Relaxed surfaces of SrBeO2 (P3121)

Miller indices refer to the conventional cell with roughly a = 5.2 Å, c = 5.9 Å. A slab's termination, or an adsorbate's site, needn't be the most stable one. Unless it was free, the lattice is the bulk crystal's, which may come from another functional.

A (10-10) slab (9 Be, 18 O and 9 Sr atoms), relaxed in r2SCAN with the first 15 atoms held:
36
Lattice="5.2351 0 0 0 6.0089 0 0 0 28.6219" pbc="T T F"
Sr 1.7 2.003 11.855
O 2.88 4.199 12.234
Be 1.461 5.007 12.269
Be 4.079 3.004 12.796
O 0.263 3.813 12.831
Sr 4.318 0 13.21
O 1.573 0.193 13.588
O 3.399 2.196 14.043
Be 2.313 1.001 14.799
Sr 1.835 4.006 14.799
O 3.399 5.816 15.556
O 1.573 1.81 16.011
Sr 4.318 2.003 16.388
O 0.263 4.199 16.767
Be 4.079 5.007 16.802
O 0.41 4.839 8.037
O 3.008 4.851 8.231
Be 4.344 5.571 8.222
Sr 1.722 0.9 8.386
Be 1.675 4.143 8.573
O 4.376 0.937 8.994
O 1.621 2.944 9.526
Sr 4.332 3.605 9.966
Be 4.802 0.773 10.482
O 0.693 5.834 10.987
O 4.241 1.78 11.535
Be 1.555 3.049 17.334
O 2.936 3.848 17.292
Sr 1.628 0.018 17.764
O 4.112 0.141 18.14
O 1.108 2.364 18.673
Sr 4.473 3.762 19.277
Be 4.613 0.586 19.569
O 0.58 5.689 20.078
O 4.01 1.677 20.492
Sr 1.633 1.603 20.83

A (01-12) slab (15 Be, 30 O and 15 Sr atoms), relaxed in r2SCAN:
60
Lattice="5.2351 0 0 0 10.8777 0 0 0 27.5994" pbc="T T F"
O 3.346 3.948 8.023
O 0.347 0.445 8.227
Sr 1.766 2.28 8.607
Be 4.443 4.644 8.745
Sr 1.961 5.724 8.849
O 4.406 6.299 8.757
O 4.273 9.104 8.916
Sr 1.762 9.599 8.851
Be 4.384 10.741 8.861
Be 4.856 7.695 9.17
O 0.348 4.072 9.679
O 3.275 0.518 9.783
O 0.863 7.671 10.179
O 2.716 4.54 10.864
Be 1.377 3.828 11.111
O 1.523 2.051 11.211
Sr 4.178 2.564 11.192
Be 2.219 0.596 11.261
O 1.524 9.986 11.303
Sr 4.471 5.99 11.354
Sr 4.299 9.631 11.436
Be 1.48 8.267 11.574
O 2.858 7.799 12.243
O 0.55 4.298 12.433
O 3.321 0.574 12.658
O 0.229 8.035 12.91
Be 4.03 7.49 13.589
Sr 1.639 2.497 13.761
O 4.091 2.831 13.789
Be 4.794 4.332 13.8
O 4.091 5.834 13.81
Sr 1.639 6.168 13.838
Sr 1.825 9.771 13.8
Be 4.03 1.175 14.01
O 0.229 0.63 14.689
O 3.321 8.091 14.941
O 0.55 4.367 15.166
O 2.858 0.866 15.356
Be 1.48 0.398 16.025
Sr 4.471 2.675 16.246
Sr 4.299 9.911 16.164
Be 2.219 8.069 16.338
O 1.524 9.557 16.296
Sr 4.178 6.101 16.407
O 1.523 6.614 16.389
Be 1.377 4.837 16.488
O 2.716 4.124 16.736
O 0.863 0.994 17.421
O 3.275 8.147 17.817
O 0.348 4.593 17.92
Be 4.856 0.97 18.43
Be 4.384 8.801 18.738
Sr 1.762 9.944 18.749
O 4.273 10.438 18.684
O 4.406 2.366 18.842
Sr 1.961 2.941 18.75
Be 4.443 4.021 18.855
Sr 1.766 6.384 18.992
O 0.347 8.22 19.372
O 3.346 4.717 19.577

A (02-21) slab (30 Be, 60 O and 30 Sr atoms), relaxed in r2SCAN with the first 38 atoms held:
120
Lattice="10.4701 0 0 -2.6175 12.8446 0 0 0 26.0047" pbc="T T F"
O 4.191 1.353 11.094
O 9.426 1.353 11.094
O 0.263 11.695 11.229
O 5.498 11.695 11.229
Be -1.156 10.927 11.482
Be 4.079 10.927 11.482
Be -0.305 2.537 11.942
Be 4.93 2.537 11.942
Be 1.461 6.992 12.402
Be 6.696 6.992 12.402
O 2.88 6.224 12.655
O 8.115 6.224 12.655
O 4.191 3.721 12.79
O 9.426 3.721 12.79
Sr -0.917 8.262 12.93
Sr 4.318 8.262 12.93
O -1.836 10.61 12.933
O 3.399 10.61 12.933
Sr 1.835 12.571 13.002
Sr 7.07 12.571 13.002
O 0.782 1.687 13.071
O 6.017 1.687 13.071
Sr 1.7 4.035 13.075
Sr 6.935 4.035 13.075
O 1.573 8.576 13.215
O 6.808 8.576 13.215
O 0.263 6.073 13.35
O 5.498 6.073 13.35
Be 4.079 5.305 13.603
Be 9.314 5.305 13.603
Be 2.313 9.76 14.063
Be 7.548 9.76 14.063
Be 1.461 1.37 14.523
Be 6.696 1.37 14.523
O 2.88 0.601 14.776
O 8.115 0.601 14.776
O 1.573 10.944 14.911
O 6.808 10.944 14.911
Be 6.885 3.963 8.244
O 5.534 4.826 8.202
O 8.201 4.754 8.23
Be 2.365 1.105 8.268
Be -0.978 5.534 8.34
O 1.605 2.279 8.449
O 6.908 2.438 8.384
Sr 9.379 2.376 8.543
O 0.332 4.767 8.533
Be 4.18 5.499 8.458
Sr 1.666 6.853 8.634
Sr 6.889 6.917 8.595
O 5.859 9.121 8.687
Sr 4.701 11.208 8.715
O 3.27 0.107 8.778
O 0.65 9.053 8.775
Sr -0.808 10.874 8.756
O 6.375 12.829 8.806
Sr 4.6 2.649 8.945
O -1.079 6.99 8.939
O 4.132 7.017 8.883
O 2.987 4.622 9.018
Be 1.48 3.851 9.209
Be 4.717 8.398 9.489
Be -0.376 8.237 9.715
Be 1.475 12.641 10.334
Be 6.853 12.645 10.259
O 2.883 11.907 10.432
O -1.128 9.352 10.649
O 4.111 9.383 10.6
O -2.26 11.847 10.595
Sr 6.993 1.165 10.715
O 0.834 3.413 10.786
Sr 1.698 1.1 10.924
O 5.891 3.353 10.931
Sr -0.719 5.373 10.93
O 6.192 7.211 10.937
O 0.822 7.27 10.939
Sr 1.69 9.649 10.94
Sr 6.865 9.619 10.944
Sr 4.564 5.41 10.982
Sr 9.483 2.668 15.046
O 8.772 5.075 15.047
Sr 1.909 6.919 15.019
Sr 4.312 2.653 15.077
O 3.462 5.024 15.088
Sr 7.173 6.89 15.079
O 3.274 8.946 15.075
Sr -0.916 11.194 15.081
O -1.787 8.885 15.222
Sr 4.378 11.136 15.285
O 0.359 0.451 15.4
O 6.737 2.902 15.406
O 1.484 2.958 15.357
O 5.5 0.388 15.58
Be 1.471 12.505 15.672
Be 6.859 12.494 15.744
Be 2.249 4.074 16.288
Be 7.357 3.899 16.503
Be -1.133 8.443 16.801
O 0.38 7.715 16.993
O 1.55 5.342 17.073
O 6.759 5.258 17.12
Sr 2.001 9.675 17.074
O 3.244 3.231 17.245
O 0.639 12.186 17.226
O 6.394 12.32 17.201
Sr 7.34 1.101 17.285
Sr 1.78 1.422 17.251
O 8.516 3.189 17.296
Sr -0.93 5.417 17.309
Sr 6.777 9.919 17.443
Sr 4.265 5.399 17.494
Be 1.574 6.838 17.546
O 8.195 7.495 17.456
O 4.316 9.867 17.616
O -1.036 10.02 17.566
Be 6.884 6.739 17.68
Be -0.268 11.191 17.74
O 2.926 7.504 17.845
O 5.596 7.534 17.784
Be 4.285 8.346 17.775

A (10-12) slab (30 Be, 60 O and 30 Sr atoms), relaxed in r2SCAN with the first 40 atoms held:
120
Lattice="10.4701 0 0 0 10.8777 0 0 0 27.9222" pbc="T T F"
Sr 4.318 3.101 11.917
Sr 9.553 3.101 11.917
Be 1.461 8.195 12.146
Be 6.696 8.195 12.146
O 0.782 9.681 12.131
O 6.017 9.681 12.131
Be 4.93 0.093 12.709
Be 10.165 0.093 12.709
Sr 1.835 5.532 12.709
Sr 7.07 5.532 12.709
O 0.782 1.384 13.287
O 6.017 1.384 13.287
Be 1.461 2.87 13.272
Be 6.696 2.87 13.272
Sr 4.318 7.963 13.501
Sr 9.553 7.963 13.501
O 1.573 7.755 13.87
O 6.808 7.755 13.87
O 2.88 3.287 13.965
O 8.115 3.287 13.965
O 0.263 3.998 13.957
O 5.498 3.998 13.957
O 4.191 10.408 14.052
O 9.426 10.408 14.052
Sr 1.7 10.2 14.421
Sr 6.935 10.2 14.421
O 3.399 5.902 14.635
O 8.634 5.902 14.635
Be 4.079 4.416 14.65
Be 9.314 4.416 14.65
Sr 4.452 1.753 15.213
Sr 9.687 1.753 15.213
Be 2.313 7.192 15.213
Be 7.548 7.192 15.213
O 3.399 8.482 15.791
O 8.634 8.482 15.791
Be 4.079 9.968 15.777
Be 9.314 9.968 15.777
Sr 1.7 4.184 16.005
Sr 6.935 4.184 16.005
Sr 1.675 2.491 7.738
Be 4.98 8.251 7.745
O 4.182 7.117 8.074
O 5.98 9.206 8.13
O 2.848 0.578 8.405
Be 1.479 10.722 8.541
Be 6.546 10.678 8.456
Sr 4.638 4.784 8.569
O 0.2 0.87 8.655
Sr 9.434 4.734 8.748
O 8.037 0.013 8.816
O 1.423 4.489 8.904
O 5.47 0.793 8.961
Be 9.081 1.185 9.033
Be 4.061 1.396 8.998
O 6.883 4.701 9.063
O 9.527 7.056 9.176
O 1.541 9.38 9.161
Sr 1.642 7.02 9.283
O 3.497 2.84 9.385
Sr 7.102 7.141 9.419
O 8.534 2.597 9.516
Be 7.352 3.587 10.054
Be 2.324 4.003 10.147
Sr 9.736 9.42 10.097
Sr 4.094 9.606 10.113
O 3.437 5.266 10.656
Be 9.499 6.684 10.805
Sr 7.031 0.826 11.024
Sr 1.651 0.888 11.027
O 8.971 5.239 11.04
Be 4.026 6.659 11.068
O 5.498 7.042 11.368
O 2.959 7.754 11.442
O 8.107 7.876 11.445
O 4.003 0.633 11.545
O 9.416 0.634 11.462
O 1.678 3.325 11.505
O 6.8 3.273 11.514
O 0.399 7.155 11.471
O 8.25 0.131 16.45
O 4.185 4.017 16.403
O 9.53 3.957 16.422
O 1.394 6.648 16.379
O 6.791 6.656 16.459
O 5.49 10.287 16.477
O 0.341 10.409 16.481
O 2.881 0.243 16.555
Be 1.409 0.626 16.856
O 6.351 2.047 16.882
Sr 9.505 6.396 16.887
Sr 4.411 6.461 16.907
Be 6.881 0.601 17.117
O 0.82 2.018 17.268
Be 10.177 3.28 17.777
Sr 1.472 8.555 17.813
Sr 7.119 8.742 17.824
Be 4.735 3.699 17.865
O 5.916 4.689 18.405
Sr 4.484 0.145 18.503
O 0.882 4.445 18.539
Sr 9.494 0.266 18.639
O 6.91 0.231 18.746
O 9.395 8.783 18.76
O 4.264 2.585 18.855
Be 1.445 5.888 18.926
Be 6.464 6.1 18.888
O 9.277 2.795 19.022
O 2.854 6.493 18.967
O 5.42 7.272 19.109
Sr 6.817 2.552 19.174
O 8.053 6.415 19.264
Sr 2.02 2.501 19.355
Be 9.332 7.44 19.377
O 0.231 6.708 19.516
Be 3.93 7.485 19.471
O 1.563 0.166 19.847
O 3.365 8.958 19.794
Sr 9.529 4.795 20.184
Be 2.363 9.912 20.179
